Relaxed structures from a DFT study of an O vacancy near the interface of amorphous HfO2 on amorphous InGa3Zn2O8

They can include metastable forms and reference structures, such as a clean host or a free molecule. Learned potentials proposed many of the starting structures, and made any amorphous part.

A periodic cell (Ga30Hf40In10O159Zn20, charge +1, net moment 1 μB), relaxed in r2SCAN:
259
Lattice="11 0 0 0 11 0 0 0 25.96" pbc="T T T"
O 6.246 8.455 0
Ga 0.911 4.886 0.161
O 0.766 1.419 0.423
Ga 1.819 9.444 0.536
O 4.18 0.061 0.669
O 4.517 5.798 0.755
O 10.319 5.895 0.931
O 0.449 8.204 0.895
O 3.435 8.507 0.924
Zn 4.761 1.905 1.082
In 9.844 2.449 1.062
O 7.735 9.982 1.3
Zn 7.317 0.877 1.597
O 1.855 5.572 1.663
O 7.193 5.893 1.669
Zn 7.062 7.993 1.745
In 9.842 9.774 1.77
Zn 5.685 4.652 2.017
O 1.156 10.434 1.968
O 6.235 2.724 2.076
Ga 4.476 9.849 2.102
Ga 1.476 1.339 2.195
Ga 0.531 6.814 2.273
O 8.984 7.787 2.349
O 9.473 0.827 2.356
O 3.233 2.057 2.411
O 0.677 3.082 2.446
O 8.979 3.783 2.438
In 3.492 6.846 2.449
Ga 8.915 5.663 2.478
Zn 2.664 3.92 2.761
O 5.751 0.126 2.876
O 5.277 8.14 2.878
O 1.724 7.866 3.22
Zn 7.625 2.921 3.423
O 4.268 5.034 3.431
O 10.591 5.846 3.561
O 3.38 10.135 3.576
Ga 1.508 9.676 3.748
Ga 0.21 4.131 3.928
Zn 3.92 0.977 3.988
O 10.366 9.592 3.952
O 1.157 0.731 4.129
O 8.14 6.043 4.251
Ga 6.813 10.717 4.276
In 10.071 0.792 4.402
In 9.062 7.937 4.483
O 8.011 1.12 4.599
O 1.94 4.412 4.61
Ga 5.461 7.896 4.736
O 7.11 8.991 4.824
O 10.195 2.995 4.973
O 3.548 7.111 4.97
O 6.791 3.452 5.086
Ga 3.495 5.237 5.208
Ga 7.225 5.161 5.518
O 3.443 1.592 5.72
O 5.892 6.385 5.71
O 1.688 9.5 5.746
O 5.936 0.435 5.782
Ga 7.118 1.955 6.132
In 1.634 0.787 6.228
Ga 2.93 8.242 6.271
O 9.728 7.748 6.441
O 4.847 8.777 6.436
O 10.493 0.136 6.497
Ga 10.306 3.332 6.76
Zn 10.95 9.171 6.761
O 3.921 4.697 6.932
Zn 4.154 2.755 6.984
Ga 6.066 10.121 6.995
O 7.919 5.085 7.245
O 8.749 2.26 7.326
O 0.785 2.409 7.323
O 10.51 5.045 7.338
Zn 5.632 7.043 7.467
O 6.035 2.42 7.585
Ga 9.1 6.502 7.647
O 8.047 10.274 7.612
O 2.089 7.432 7.7
Ga 9.402 0.536 7.969
Zn 0.944 5.871 8.198
O 7.381 7.443 8.345
In 7.514 3.595 8.698
O 0.387 9.625 8.66
Ga 2.128 10.328 8.816
O 5.81 10.298 8.767
Ga 4.054 4.737 8.931
Zn 1.522 2.66 8.988
O 3.548 2.895 8.956
O 4.517 6.694 8.992
Zn 5.553 1.303 9.123
Ga 7.518 9.171 9.069
O 10.186 6.828 9.22
Ga 2.807 7.42 9.484
O 2.309 5.473 9.605
O 3.381 9.216 9.581
O 5.874 4.588 9.661
O 9.686 0.836 9.801
O 1.835 0.768 9.885
O 7.117 2.005 10.07
Ga 10.737 8.59 10.058
In 6.269 6.564 10.331
O 8.965 9.186 10.27
O 8.785 4.126 10.395
O 6.402 8.732 10.607
O 4.725 0.695 10.704
O 1.055 3.128 10.747
Ga 9.503 5.821 10.681
O 1.332 7.754 10.662
Ga 4.827 9.856 10.664
Zn 0.299 0.391 10.962
Ga 8.241 0.883 11.005
In 3.185 1.962 11.126
O 8.112 6.774 11.297
Ga 1.777 4.785 11.429
Zn 7.175 3.437 11.55
O 3.508 4.005 11.562
O 10.917 5.29 11.701
Ga 7.944 8.726 11.827
O 0.097 9.58 11.855
O 4.973 6.643 11.958
In 10.217 3.14 12.062
O 7.645 10.636 12.219
O 4.496 9.379 12.391
O 8.315 2.071 12.466
Ga 1.113 8.013 12.539
Ga 4.635 4.99 12.566
O 10.931 1.238 12.683
O 2.078 6.268 12.849
O 2.767 0.939 12.89
O 6.185 4.099 12.955
Zn 5.626 8.044 13.223
O 1.24 3.678 13.294
O 10.556 7.378 13.427
Zn 10.37 10.411 13.441
O 7.54 8.194 13.504
Zn 3.407 10.228 13.614
O 9.656 4.195 13.824
Hf 0.224 5.493 13.893
Hf 7.36 0.762 14.098
Hf 1.478 1.872 14.078
O 2.084 8.591 14.077
O 4.274 5.172 14.416
Zn 8.872 7.313 14.603
O 5.666 2.001 14.709
Hf 3.162 6.882 14.732
O 8.922 10.66 14.704
Hf 5.797 3.998 15.042
O 4.889 7.904 15.002
O 0.569 10.892 15.027
O 8.374 2.1 15.334
O 6.107 10.587 15.256
O 1.649 5.618 15.385
O 2.901 2.334 15.492
O 3.295 10.525 15.516
O 0.187 2.335 15.642
O 7.391 5.024 15.581
O 10.079 5.903 15.644
Hf 9.203 3.99 15.854
Hf 9.901 0.851 16.083
Hf 4.569 0.955 16.12
O 7.916 7.776 16.236
Hf 1.54 9.469 16.15
Hf 6.163 8.842 16.428
O 2.656 7.656 16.603
O 10.972 8.102 16.684
O 5.414 3.976 17.012
Hf 1.801 3.007 17.13
O 10.985 4.131 17.124
Hf 0.703 6.22 17.101
O 10.172 10.382 17.46
O 5.953 1.23 17.582
O 5.466 7.205 17.573
O 8.46 4.291 17.738
Hf 9.14 8.494 17.75
Hf 6.889 5.662 17.772
O 7.515 9.73 17.849
O 3.502 1.905 17.878
O 9.502 1.851 17.853
O 4.942 9.746 17.884
O 2.172 10.071 17.884
O 2.215 4.824 18.018
Hf 3.678 8.103 18.425
O 1.038 1.736 18.479
O 8.251 6.861 18.723
Hf 5.29 2.871 18.77
Hf 10.058 3.662 18.934
O 10.765 5.782 18.931
O 1.656 7.522 18.985
Hf 10.102 0.428 19.212
Hf 6.429 10.97 19.183
Hf 2.701 0.501 19.295
O 6.106 4.795 19.399
O 10.146 8.46 19.539
O 3.841 6.483 19.669
O 6.931 2.119 19.774
Hf 1.799 5.626 19.922
O 4.65 0.949 19.966
O 3.281 9.444 20.08
O 8.384 10.82 20.08
O 0.796 10.806 20.167
O 0.764 3.885 20.302
O 8.89 4.546 20.32
O 9.897 2.078 20.43
O 4.214 3.465 20.415
Hf 9.477 6.527 20.468
Hf 0.979 8.79 20.51
O 6.152 9.765 20.882
O 2.39 1.605 21.098
Hf 4.764 5.353 21.152
Hf 7.593 3.283 21.273
O 0.423 6.806 21.279
O 8.069 7.715 21.331
Hf 0.585 2.272 21.513
O 2.68 5.604 21.742
Hf 8.103 9.664 21.776
Hf 4.396 9.072 21.854
O 10.289 9.48 21.917
Hf 4.234 2.029 21.97
O 6.654 4.942 21.978
O 5.297 7.204 22.011
O 2.305 8.46 22.131
O 6.242 2.159 22.507
O 9.148 5.779 22.54
O 4.281 10.989 22.514
O 8.733 2.807 22.885
O 4.269 3.991 22.883
Hf 7.234 6.724 22.957
O 0.54 3.486 23.093
Hf 1.656 6.788 23.064
O 0.435 0.962 23.23
O 7.105 8.778 23.431
O 8.672 10.769 23.46
Hf 10.679 10.17 23.717
Hf 9.722 4.341 23.795
O 3.202 1.746 23.978
O 0.383 8.239 23.981
O 4.247 8.954 24.016
Hf 7.106 2.256 24.407
O 3.107 6.373 24.412
O 0.322 5.815 24.493
O 5.793 5.999 24.473
Hf 3.95 10.898 24.547
O 6.092 0.344 24.746
Hf 1.328 2.192 24.654
Hf 4.174 4.501 24.756
O 8.416 6.826 24.78
O 1.916 10.359 24.924
O 8.048 4.025 24.951
Hf 7.507 9.945 25.104
O 5.432 3.029 25.408
Hf 10.211 7.386 25.375
Hf 4.618 7.487 25.351
O 10.716 3.528 25.494
O 2.369 3.846 25.472
O 9.619 9.466 25.469
Zn 7.258 5.547 25.773
O 8.261 1.383 25.864

A periodic cell (Ga30Hf40In10O159Zn20, charge +2), relaxed in r2SCAN:
259
Lattice="11 0 0 0 11 0 0 0 25.96" pbc="T T T"
O 6.336 8.369 0.011
Ga 0.879 4.845 0.224
O 0.571 1.296 0.348
Ga 1.834 9.316 0.551
O 4.313 10.979 0.663
O 4.537 5.734 0.754
O 0.618 7.966 0.786
O 3.486 8.446 0.909
Zn 4.778 1.875 1.036
O 10.275 5.822 0.993
In 9.664 2.46 1.055
O 7.699 9.949 1.364
Zn 7.274 0.833 1.747
O 1.841 5.506 1.718
O 7.199 5.834 1.733
Zn 7.103 7.971 1.794
In 9.777 9.846 1.837
O 1.002 10.33 1.911
Ga 1.367 1.277 2.064
O 6.308 2.619 2.14
Zn 5.719 4.548 2.054
Ga 4.522 9.759 2.085
O 3.14 1.973 2.18
O 0.612 3.07 2.317
Ga 0.523 6.786 2.293
In 3.489 6.755 2.424
O 9.059 7.78 2.363
O 9.314 0.91 2.486
Zn 2.571 3.804 2.615
Ga 8.899 5.676 2.555
O 9.043 3.758 2.725
O 5.285 8.064 2.828
O 5.747 0.057 2.995
O 1.714 7.876 3.168
O 4.212 4.727 3.317
O 3.322 10.134 3.441
O 10.61 5.851 3.62
Zn 7.552 2.875 3.658
Ga 1.484 9.696 3.706
Zn 3.978 0.94 3.751
Ga 10.957 4.051 3.754
O 1.125 0.839 3.975
O 10.293 9.68 4
O 8.168 6.077 4.333
In 10.036 0.786 4.52
In 9.098 7.96 4.527
Ga 6.717 10.642 4.478
O 1.832 4.115 4.654
O 3.545 6.796 4.665
Ga 5.542 7.822 4.662
O 7.139 8.887 4.698
O 7.981 0.985 4.971
Ga 3.5 4.971 5.049
O 10.362 2.943 5.117
O 6.623 3.579 5.152
O 3.67 1.942 5.306
O 1.589 9.295 5.532
In 1.664 2.067 5.63
Ga 7.261 5.202 5.631
O 5.874 6.383 5.762
Ga 2.773 7.993 5.821
O 5.796 0.252 5.952
Zn 5.083 2.853 6.143
O 4.566 8.672 6.127
O 10.853 0.558 6.531
O 9.739 8.024 6.493
Zn 0.005 9.509 6.571
Ga 7.375 1.046 6.801
O 3.847 4.455 6.822
Ga 10.195 3.542 6.87
Ga 4.71 10.278 7.078
O 10.579 5.286 7.211
O 2.166 6.991 7.233
O 8.06 5.159 7.323
O 1.046 3.12 7.36
Zn 1.484 5.174 7.37
Zn 5.697 7.331 7.377
O 6.264 2.299 7.606
Ga 9.269 6.659 7.638
O 3.034 10.686 7.56
O 9.037 2.366 7.687
O 8.339 10.762 7.781
Ga 9.928 0.633 8.221
O 7.445 7.646 8.277
O 5.87 10.363 8.489
O 0.121 10.008 8.567
Ga 4.094 4.398 8.731
In 7.542 3.625 8.763
O 4.566 7.406 8.898
Ga 7.454 9.425 8.86
Ga 2.041 10.197 8.942
Zn 1.657 2.404 8.978
Ga 2.778 7.199 8.969
Zn 5.422 1.329 9.127
O 3.682 2.651 9.091
O 5.797 4.823 9.294
O 10.223 7.001 9.312
O 2.511 5.381 9.412
O 1.827 8.524 9.798
Ga 10.707 8.74 9.889
O 1.814 0.686 9.973
O 9.794 1.025 10.107
In 6.16 6.748 10.122
O 6.952 2.159 10.209
O 8.94 9.39 10.238
O 8.827 4.112 10.483
O 4.538 0.467 10.574
Ga 9.579 5.803 10.614
O 6.499 8.876 10.587
O 1.164 3.12 10.735
Ga 8.148 1.022 11.008
Zn 0.369 0.398 11.148
In 3.272 1.983 11.149
O 8.073 6.669 11.127
Ga 1.867 4.84 11.26
Ga 5.486 10.215 11.409
O 3.539 4.062 11.589
O 0.046 5.359 11.61
Ga 8.07 8.473 11.602
O 0.2 9.421 11.721
Zn 7.46 3.585 11.869
O 5.285 6.571 11.986
In 10.421 3.02 12.086
O 7.03 0.026 12.183
O 8.535 2.016 12.533
Ga 4.796 4.946 12.54
O 4.578 9.305 12.649
O 2.082 6.477 12.664
Ga 1.118 8.103 12.691
O 0.211 1.157 12.912
O 3.075 1.087 12.979
O 6.084 3.775 13.11
Zn 5.82 7.925 13.313
O 7.717 8.351 13.347
O 1.215 3.701 13.362
O 10.547 7.429 13.416
Zn 10.363 10.411 13.45
O 9.572 4.254 13.664
Zn 3.453 10.288 13.731
Hf 0.178 5.495 13.807
Hf 7.295 0.886 14.128
O 2.135 8.682 14.142
Hf 1.835 2.012 14.212
O 4.173 5.234 14.29
Zn 9.02 7.612 14.617
O 8.818 10.744 14.603
Hf 3.171 6.942 14.705
O 5.65 1.881 15.002
O 4.972 7.81 15.036
Hf 5.281 3.832 15.238
O 0.222 10.419 15.151
O 8.495 2.161 15.331
O 1.589 5.755 15.255
O 6.132 10.48 15.278
O 3.124 2.916 15.52
O 2.952 10.935 15.475
O 7.007 4.942 15.601
O 9.995 5.903 15.553
Hf 8.848 4.164 15.685
O 0.654 1.859 15.844
Hf 9.921 0.807 16.083
O 8.006 7.901 16.186
Hf 1.491 9.4 16.247
Hf 4.69 0.584 16.372
Hf 6.179 8.755 16.459
O 2.688 7.66 16.604
O 10.935 8.033 16.807
O 10.952 4.014 16.944
Hf 0.593 6.096 17.022
Hf 1.852 2.963 17.22
O 5.272 3.984 17.219
O 4.695 9.778 17.495
O 9.954 10.376 17.548
O 8.415 4.296 17.653
O 5.473 7.205 17.671
O 6.04 1.161 17.761
O 3.503 1.766 17.896
O 9.553 1.828 17.867
Hf 6.771 5.569 17.88
Hf 9.081 8.478 17.861
O 2.129 4.843 17.979
O 2.07 10.087 17.965
O 7.334 9.59 18.073
Hf 3.639 8.068 18.458
O 1.043 1.76 18.673
O 8.187 6.805 18.725
Hf 10.041 3.636 18.84
Hf 5.277 2.789 18.902
O 10.727 5.746 18.866
O 1.674 7.548 19.07
Hf 10.178 0.467 19.256
Hf 6.574 0.024 19.416
Hf 2.696 0.468 19.393
O 6.102 4.712 19.526
O 10.108 8.391 19.618
O 3.825 6.394 19.664
O 6.978 2.096 19.891
Hf 1.781 5.637 19.924
O 3.466 9.431 20.049
O 4.678 0.935 20.052
O 8.831 4.493 20.202
O 0.817 10.743 20.238
O 8.486 10.813 20.195
O 0.722 3.92 20.296
O 9.867 2.103 20.479
O 4.155 3.426 20.471
Hf 9.451 6.44 20.455
Hf 0.902 8.741 20.588
O 6.234 9.79 21.051
O 2.371 1.602 21.166
Hf 4.729 5.309 21.215
O 0.395 6.742 21.301
Hf 7.656 3.288 21.357
O 8.094 7.661 21.358
Hf 0.571 2.341 21.534
O 2.657 5.571 21.757
Hf 4.421 9.043 21.882
Hf 8.198 9.601 21.881
O 6.623 4.886 22.044
O 5.322 7.174 22.027
O 10.331 9.443 22.002
Hf 4.211 2.008 22.056
O 2.323 8.412 22.12
O 9.119 5.614 22.433
O 6.226 2.145 22.545
O 4.214 10.957 22.54
O 4.235 3.972 22.938
O 8.684 2.82 23.033
Hf 7.265 6.647 22.957
O 0.467 3.495 23.149
Hf 1.658 6.744 23.096
O 0.455 0.942 23.235
O 8.737 10.744 23.547
O 7.299 8.667 23.552
Hf 10.734 10.159 23.809
Hf 9.64 4.401 23.949
O 0.358 8.187 23.991
O 4.309 8.915 24.028
O 3.177 1.715 24.055
Hf 7.094 2.179 24.445
O 3.136 6.348 24.419
O 0.34 5.779 24.542
O 5.831 5.939 24.497
Hf 3.931 10.853 24.571
O 6.084 0.288 24.679
Hf 1.263 2.192 24.666
O 8.556 6.419 24.712
Hf 4.145 4.47 24.822
O 1.923 10.269 24.958
O 8.092 3.833 25.243
Hf 7.529 9.967 25.182
Hf 10.216 7.345 25.414
Hf 4.681 7.451 25.354
O 5.427 2.993 25.451
O 2.344 3.812 25.527
O 10.7 3.495 25.554
O 9.642 9.389 25.57
Zn 7.221 5.442 25.83
O 8.202 1.2 25.9

A periodic cell (Ga30Hf40In10O159Zn20), relaxed in r2SCAN:
259
Lattice="11 0 0 0 11 0 0 0 25.96" pbc="T T T"
O 6.272 8.358 -0.001
Ga 0.81 4.852 0.195
O 0.526 1.303 0.34
Ga 1.767 9.327 0.566
O 4.285 10.999 0.654
O 4.462 5.744 0.751
O 0.537 7.982 0.757
O 3.426 8.458 0.917
Zn 4.726 1.898 1.017
O 10.2 5.833 0.972
In 9.633 2.445 1.063
O 7.607 9.979 1.33
Zn 7.206 0.851 1.75
O 1.768 5.513 1.691
O 7.116 5.832 1.71
Zn 7.011 7.984 1.797
In 9.693 9.855 1.813
O 0.914 10.341 1.908
Ga 1.308 1.264 2.075
O 6.238 2.634 2.134
Zn 5.631 4.574 2.098
Ga 4.441 9.777 2.087
O 3.072 2.006 2.17
O 0.528 3.053 2.288
Ga 0.448 6.786 2.264
O 8.961 7.796 2.333
O 9.23 0.912 2.504
Ga 8.81 5.714 2.546
In 3.411 6.773 2.499
Zn 2.511 3.84 2.598
O 8.975 3.781 2.718
O 5.19 8.085 2.876
O 5.664 0.077 3.035
O 1.639 7.892 3.115
O 4.122 4.824 3.345
O 3.197 10.196 3.372
O 10.529 5.852 3.598
Zn 3.916 0.966 3.728
Zn 7.492 2.897 3.67
Ga 10.834 4.035 3.704
Ga 1.399 9.676 3.738
O 10.238 9.659 3.934
O 1.042 0.83 3.996
O 8.048 6.15 4.291
In 9.028 7.999 4.529
In 9.958 0.723 4.562
O 1.78 4.079 4.563
Ga 6.599 10.732 4.559
Ga 5.479 7.981 4.724
O 7.098 8.992 4.692
O 3.272 6.766 4.816
O 7.891 1.063 4.987
O 6.454 3.706 5.029
O 10.329 2.902 5.079
Ga 3.368 4.983 5.127
O 3.657 1.885 5.339
In 1.656 2.16 5.522
Ga 7.094 5.303 5.589
O 1.496 9.284 5.566
O 5.837 6.606 5.867
O 4.338 8.864 5.947
Ga 2.664 7.988 6.023
O 5.747 0.296 6.096
Zn 5.033 2.915 6.151
O 9.677 7.974 6.493
O 10.536 0.264 6.571
Ga 7.34 1.107 6.835
Ga 10.28 3.522 6.834
O 3.954 4.479 6.806
Zn 0.017 9.359 6.791
Ga 4.491 10.346 7.125
O 8.068 5.088 7.157
O 10.613 5.258 7.173
O 0.876 2.679 7.35
Zn 5.647 7.606 7.502
O 6.277 2.417 7.576
O 9.009 2.386 7.59
Ga 9.168 6.594 7.615
O 2.119 7.421 7.695
O 8.138 10.892 8.017
O 5.786 9.464 8.126
Ga 9.837 0.734 8.202
Zn 0.975 5.915 8.274
O 7.557 7.439 8.355
In 7.67 3.676 8.704
Ga 4.187 4.748 8.735
O 0.63 9.776 8.654
Ga 2.5 10.38 8.702
Ga 7.537 9.279 8.832
O 4.578 6.693 8.884
Zn 1.784 2.638 8.96
O 3.763 2.93 9.115
Zn 5.427 1.792 9.186
O 10.296 6.854 9.197
Ga 2.893 7.411 9.456
O 5.987 4.644 9.555
O 2.422 5.448 9.573
O 2.029 0.78 9.82
O 3.433 9.16 9.835
O 9.945 1.035 10.028
Ga 10.862 8.678 9.963
O 7.162 2.108 10.132
O 9.073 9.274 10.092
In 6.391 6.643 10.172
O 8.913 4.181 10.427
O 4.817 0.604 10.488
O 6.532 8.875 10.492
O 1.359 7.707 10.619
O 1.221 3.112 10.746
Ga 9.632 5.887 10.685
Ga 4.919 9.805 10.768
Zn 0.578 0.385 11.011
Ga 8.327 0.955 10.984
In 3.331 1.958 11.146
O 8.21 6.841 11.227
Ga 1.92 4.793 11.381
Zn 7.36 3.52 11.616
O 3.611 3.997 11.681
O 0.044 5.275 11.684
Ga 8.073 8.798 11.674
O 0.196 9.596 11.831
O 5.157 6.717 11.882
In 10.372 3.105 12.007
O 7.791 10.682 12.19
O 8.44 2.095 12.497
Ga 4.785 5.075 12.5
Ga 1.202 8.021 12.481
O 4.813 9.511 12.539
O 0.111 1.246 12.738
O 2.183 6.289 12.825
O 2.943 0.929 12.9
O 6.292 4.149 12.981
Zn 5.836 8.027 13.247
O 1.339 3.676 13.342
O 10.678 7.385 13.404
O 7.729 8.278 13.39
Zn 10.449 10.428 13.414
Zn 3.527 10.2 13.661
O 9.76 4.175 13.797
Hf 0.313 5.488 13.858
O 2.202 8.615 14.027
Hf 7.477 0.766 14.077
Hf 1.644 1.89 14.081
O 4.335 5.229 14.354
Zn 9.016 7.462 14.549
O 5.792 2.005 14.683
Hf 3.232 6.906 14.707
O 9.009 10.669 14.711
Hf 5.76 3.996 15.031
O 4.98 7.913 14.985
O 0.603 10.786 15.027
O 8.524 2.115 15.327
O 6.194 10.603 15.299
O 1.706 5.657 15.37
O 3.105 2.443 15.476
O 7.344 5.05 15.584
O 10.104 5.948 15.596
O 3.354 10.573 15.55
O 0.473 2.171 15.74
Hf 9.15 4.086 15.78
Hf 10.002 0.841 16.097
Hf 4.655 0.991 16.1
Hf 1.609 9.45 16.148
O 7.981 7.882 16.153
Hf 6.199 8.846 16.447
O 2.741 7.672 16.598
O 0.025 8.104 16.689
O 5.431 3.919 17.025
O 10.972 4.104 17.032
Hf 1.865 2.993 17.125
Hf 0.699 6.194 17.066
O 10.146 10.372 17.491
O 5.965 1.188 17.625
O 5.497 7.159 17.564
O 8.459 4.252 17.703
Hf 9.16 8.485 17.735
Hf 6.861 5.598 17.802
O 9.54 1.812 17.88
O 3.516 1.869 17.876
O 7.519 9.682 17.924
O 2.169 10.096 17.888
O 2.192 4.824 18.011
O 4.972 9.681 17.965
Hf 3.701 8.062 18.441
O 1.071 1.806 18.546
O 8.25 6.831 18.672
Hf 5.28 2.828 18.805
Hf 10.068 3.629 18.88
O 10.757 5.758 18.891
O 1.663 7.511 18.983
Hf 6.396 10.915 19.228
Hf 10.049 0.393 19.257
Hf 2.662 0.513 19.305
O 6.088 4.745 19.426
O 10.138 8.439 19.546
O 3.837 6.435 19.676
O 6.911 2.079 19.807
Hf 1.775 5.618 19.916
O 4.613 0.925 19.995
O 3.243 9.4 20.103
O 8.344 10.799 20.134
O 8.856 4.506 20.248
O 0.771 10.779 20.151
O 0.72 3.905 20.327
O 4.175 3.437 20.429
Hf 9.455 6.489 20.43
O 9.858 2.067 20.458
Hf 0.974 8.769 20.508
O 6.124 9.745 20.962
O 2.337 1.608 21.13
Hf 4.719 5.313 21.186
Hf 7.598 3.262 21.275
O 0.397 6.79 21.261
O 8.046 7.683 21.31
Hf 0.537 2.304 21.535
O 2.64 5.594 21.751
Hf 8.093 9.623 21.817
Hf 4.347 9.043 21.873
O 10.252 9.502 21.928
Hf 4.182 2.001 21.996
O 6.614 4.894 21.988
O 5.278 7.176 22.02
O 2.256 8.439 22.172
O 9.119 5.704 22.444
O 6.194 2.139 22.5
O 4.18 10.96 22.526
O 4.204 3.961 22.907
Hf 7.218 6.669 22.931
O 8.652 2.828 22.955
O 0.426 3.484 23.139
Hf 1.592 6.758 23.076
O 0.409 0.931 23.225
O 7.207 8.685 23.507
O 8.645 10.758 23.508
Hf 10.632 10.157 23.747
Hf 9.594 4.398 23.893
O 0.249 8.191 23.943
O 3.12 1.714 24.032
O 4.262 8.919 24.024
Hf 7.053 2.19 24.403
O 3.067 6.354 24.408
O 0.274 5.788 24.525
O 5.754 5.941 24.47
Hf 3.876 10.857 24.561
O 6.034 0.304 24.66
Hf 1.216 2.191 24.661
O 8.456 6.475 24.711
Hf 4.095 4.472 24.788
O 1.89 10.267 24.966
O 8.005 3.879 25.131
Hf 7.449 9.96 25.152
O 5.375 2.995 25.416
Hf 4.6 7.443 25.364
Hf 10.136 7.354 25.39
O 10.621 3.502 25.534
O 2.283 3.82 25.5
O 9.552 9.401 25.536
Zn 7.143 5.454 25.81
O 8.153 1.252 25.889
